Relaxed structures: IrCu3Al6

The outermost plane of Al on both faces of a (11-20) film of IrCu3Al6 was replaced by Ti, Co or Ga. The film has 40 atoms in its cell. They relaxed, at the in-plane lattice that an earlier step gave it.

A (11-20) film of IrCu3Al6, about 8 Å thick, relaxed in PBEsol:
40
Lattice="9.9673 0 0 0 7.1843 0 0 0 19.222" pbc="T T F"
Al 2.485 3.637 6.442
Al 9.429 5.94 6.441
Al 4.278 6 6.429
Cu 3.567 1.205 6.542
Al 6.004 1.216 6.536
Al 7.471 3.547 6.494
Cu 8.485 1.217 6.574
Al 1.083 1.305 6.589
Cu 4.957 3.58 6.556
Ir 9.96 3.566 6.565
Al 7.437 0.003 8.545
Al 1.04 4.748 8.546
Al 6.006 4.787 8.534
Al 2.485 7.154 8.529
Al 4.196 2.389 8.553
Al 9.443 2.406 8.6
Cu 3.542 4.814 8.607
Cu 8.432 4.8 8.614
Cu 4.979 7.156 8.641
Ir 9.962 7.165 8.552
Cu 3.542 1.221 10.615
Cu 8.432 1.208 10.608
Cu 4.979 3.564 10.581
Al 9.443 5.998 10.622
Al 1.04 1.155 10.676
Al 6.006 1.195 10.688
Al 2.485 3.561 10.693
Al 7.437 3.595 10.677
Ir 9.962 3.573 10.67
Al 4.196 5.981 10.67
Cu 8.485 4.809 12.648
Al 1.083 4.897 12.633
Cu 3.567 4.797 12.68
Al 6.004 4.808 12.686
Al 7.471 7.139 12.728
Cu 4.957 7.172 12.666
Ir 9.96 7.158 12.657
Al 2.485 0.044 12.78
Al 9.429 2.347 12.781
Al 4.278 2.408 12.793

A (11-20) film of IrCu3Al6, about 8 Å thick, relaxed in r2SCAN:
40
Lattice="9.9673 0 0 0 7.1843 0 0 0 19.222" pbc="T T F"
Al 2.487 3.63 6.44
Al 9.439 5.936 6.448
Al 4.276 5.999 6.433
Cu 3.564 1.2 6.54
Al 5.996 1.219 6.529
Al 7.475 3.545 6.481
Cu 8.478 1.214 6.565
Al 1.079 1.305 6.583
Cu 4.96 3.584 6.551
Ir 9.962 3.567 6.555
Al 7.439 0 8.534
Al 4.203 2.391 8.549
Al 1.034 4.751 8.538
Al 6 4.786 8.527
Al 2.485 7.157 8.525
Al 9.459 2.41 8.593
Cu 3.535 4.814 8.61
Cu 8.421 4.798 8.619
Cu 4.985 7.158 8.642
Ir 9.964 7.168 8.555
Cu 3.535 1.222 10.612
Cu 8.421 1.206 10.603
Cu 4.985 3.566 10.58
Al 9.459 6.003 10.629
Al 1.034 1.159 10.684
Al 6 1.194 10.695
Al 2.485 3.565 10.697
Al 7.439 3.593 10.688
Ir 9.964 3.576 10.667
Al 4.203 5.983 10.673
Al 1.079 4.897 12.639
Cu 3.564 4.793 12.682
Al 5.996 4.811 12.693
Cu 8.478 4.806 12.657
Al 7.475 7.137 12.741
Cu 4.96 7.176 12.671
Ir 9.962 7.159 12.667
Al 2.487 0.038 12.782
Al 9.439 2.344 12.774
Al 4.276 2.407 12.789

A (11-20) film of IrCu3Al6, about 8 Å thick, with Ti for the outermost Al, spin-polarized, relaxed in PBEsol:
40
Lattice="9.9673 0 0 0 7.1843 0 0 0 19.3643" pbc="T T F"
Ti 5.987 1.172 6.424
Ti 2.47 3.767 6.399
Ti 9.388 5.93 6.408
Ti 4.341 6.029 6.415
Ti 1.034 1.235 6.495
Ti 7.496 3.615 6.48
Ir 0.059 3.549 6.638
Cu 8.456 1.238 6.653
Cu 3.508 1.331 6.709
Cu 4.975 3.514 6.703
Ir 0.015 7.138 8.508
Al 7.442 7.156 8.544
Al 6.003 4.725 8.63
Cu 3.532 4.814 8.607
Cu 8.453 4.758 8.637
Al 2.517 7.164 8.572
Cu 4.998 7.161 8.627
Al 4.238 2.397 8.693
Al 9.349 2.383 8.699
Al 1.043 4.74 8.677
Al 1.043 1.148 10.687
Al 6.003 1.133 10.734
Cu 8.453 1.166 10.727
Cu 4.998 3.569 10.737
Al 4.238 5.989 10.671
Al 9.349 5.976 10.665
Cu 3.532 1.221 10.758
Al 2.517 3.572 10.792
Al 7.442 3.564 10.82
Ir 0.015 3.546 10.856
Cu 8.456 4.83 12.711
Cu 3.508 4.923 12.655
Ir 0.059 7.141 12.726
Cu 4.975 7.107 12.661
Ti 7.496 0.023 12.884
Ti 4.341 2.437 12.949
Ti 1.034 4.827 12.869
Ti 5.987 4.764 12.94
Ti 2.47 0.175 12.965
Ti 9.388 2.338 12.957

A (11-20) film of IrCu3Al6, about 8 Å thick, with Ti for the outermost Al, spin-polarized, relaxed in r2SCAN (doubtful):
40
Lattice="9.9673 0 0 0 7.1843 0 0 0 19.3643" pbc="T T F"
Ti 2.455 3.772 6.349
Ti 1.039 1.198 6.439
Ti 5.995 1.256 6.379
Ti 7.46 3.626 6.385
Ti 9.49 5.929 6.368
Ti 4.279 6.022 6.384
Ir 0.045 3.524 6.623
Cu 3.501 1.344 6.701
Cu 8.477 1.26 6.67
Cu 4.942 3.544 6.737
Ir 0.019 7.132 8.509
Al 7.443 7.142 8.505
Al 6.006 4.715 8.626
Cu 8.449 4.748 8.632
Cu 3.527 4.79 8.619
Al 2.516 7.159 8.571
Cu 4.996 7.165 8.62
Al 4.244 2.385 8.698
Al 9.389 2.378 8.708
Al 1.035 4.726 8.667
Al 1.035 1.133 10.697
Al 6.006 1.123 10.738
Cu 3.527 1.198 10.745
Cu 8.449 1.156 10.732
Cu 4.996 3.573 10.744
Al 4.244 5.977 10.666
Al 9.389 5.971 10.657
Al 2.516 3.566 10.793
Ir 0.019 3.54 10.855
Al 7.443 3.55 10.859
Cu 4.942 7.137 12.628
Cu 3.501 4.937 12.663
Cu 8.477 4.852 12.694
Ir 0.045 7.117 12.742
Ti 1.039 4.79 12.926
Ti 7.46 0.034 12.979
Ti 2.455 0.18 13.016
Ti 9.49 2.337 12.996
Ti 4.279 2.43 12.98
Ti 5.995 4.848 12.985

A (11-20) film of IrCu3Al6, about 8 Å thick, with Co for the outermost Al, spin-polarized, relaxed in PBEsol:
40
Lattice="9.9673 0 0 0 7.1843 0 0 0 19.3643" pbc="T T F"
Al 6.644 5.693 6.335
Cu 8.862 1.327 6.622
Co 6.379 1.316 6.765
Ir 0.229 3.566 6.945
Co 7.532 3.349 7.022
Co 1.47 1.541 7.126
Cu 4.8 4.012 7.164
Co 2.478 5.009 7.2
Cu 4.017 1.563 7.348
Co 8.761 5.435 7.318
Cu 4.99 6.597 7.877
Co 2.528 3.108 8.314
Ir 0.083 0.005 8.442
Al 7.479 0.139 8.485
Al 2.613 7.055 8.551
Cu 6.711 4.868 8.708
Al 5.849 2.507 8.775
Al 9.076 2.553 8.83
Al 0.854 4.857 8.952
Cu 3.95 4.947 9.351
Cu 3.95 1.355 10.014
Al 0.854 1.265 10.412
Al 9.076 6.145 10.534
Al 5.849 6.099 10.589
Cu 6.711 1.276 10.656
Al 2.613 3.462 10.814
Ir 0.083 3.598 10.922
Al 7.479 3.731 10.88
Co 2.528 6.701 11.051
Cu 4.99 3.005 11.488
Co 8.761 1.843 12.047
Cu 4.017 5.155 12.016
Cu 4.8 0.419 12.2
Co 2.478 1.417 12.164
Co 1.47 5.133 12.238
Co 7.532 6.941 12.342
Ir 0.229 7.158 12.419
Co 6.379 4.908 12.599
Cu 8.862 4.919 12.742
Al 6.644 2.101 13.03

A (11-20) film of IrCu3Al6, about 8 Å thick, with Ga for the outermost Al, relaxed in PBEsol:
40
Lattice="9.9673 0 0 0 7.1843 0 0 0 19.3643" pbc="T T F"
Ga 4.298 5.995 6.413
Ga 9.466 5.968 6.431
Ga 2.479 3.64 6.49
Cu 3.595 1.175 6.602
Ga 6.039 1.238 6.626
Cu 8.516 1.187 6.637
Ga 1.13 1.322 6.643
Ga 7.44 3.525 6.561
Cu 4.933 3.591 6.614
Ir 9.938 3.578 6.634
Al 7.422 0.01 8.641
Al 4.184 2.394 8.627
Al 1.031 4.74 8.624
Al 5.995 4.787 8.61
Al 2.469 7.151 8.606
Ir 9.944 7.152 8.638
Al 9.449 2.395 8.666
Cu 3.533 4.821 8.684
Cu 8.421 4.812 8.68
Cu 4.959 7.153 8.709
Al 1.031 1.148 10.74
Cu 3.533 1.229 10.681
Cu 8.421 1.22 10.684
Cu 4.959 3.561 10.655
Al 7.422 3.602 10.723
Ir 9.944 3.559 10.726
Al 4.184 5.986 10.737
Al 9.449 5.987 10.698
Al 5.995 1.195 10.755
Al 2.469 3.559 10.758
Ga 6.039 4.83 12.739
Cu 8.516 4.779 12.728
Ga 1.13 4.915 12.722
Cu 4.933 7.183 12.75
Ir 9.938 7.17 12.731
Cu 3.595 4.767 12.762
Ga 7.44 7.118 12.803
Ga 2.479 0.048 12.874
Ga 9.466 2.376 12.933
Ga 4.298 2.402 12.951

A (11-20) film of IrCu3Al6, about 8 Å thick, with Ga for the outermost Al, relaxed in r2SCAN:
40
Lattice="9.9673 0 0 0 7.1843 0 0 0 19.3643" pbc="T T F"
Ga 4.294 5.993 6.411
Ga 9.493 5.972 6.428
Ga 7.442 3.525 6.545
Ga 2.48 3.631 6.485
Cu 3.59 1.17 6.596
Ga 6.031 1.235 6.614
Cu 8.51 1.183 6.625
Ga 1.123 1.314 6.622
Cu 4.935 3.596 6.607
Ir 9.939 3.58 6.622
Al 7.422 0.007 8.63
Al 4.19 2.395 8.622
Al 1.024 4.746 8.614
Al 5.99 4.787 8.606
Al 2.466 7.158 8.607
Ir 9.944 7.156 8.645
Al 9.47 2.399 8.657
Cu 3.525 4.824 8.687
Cu 8.41 4.812 8.689
Cu 4.962 7.154 8.711
Cu 3.525 1.231 10.678
Cu 8.41 1.22 10.675
Cu 4.962 3.562 10.653
Al 7.422 3.599 10.734
Ir 9.944 3.564 10.719
Al 4.19 5.987 10.742
Al 9.47 5.991 10.707
Al 1.024 1.154 10.75
Al 5.99 1.195 10.758
Al 2.466 3.565 10.758
Cu 8.51 4.775 12.739
Ga 1.123 4.906 12.742
Ir 9.939 7.172 12.743
Cu 4.935 0.004 12.758
Cu 3.59 4.762 12.768
Ga 6.031 4.827 12.75
Ga 7.442 7.117 12.819
Ga 2.48 0.038 12.879
Ga 9.493 2.379 12.936
Ga 4.294 2.401 12.953
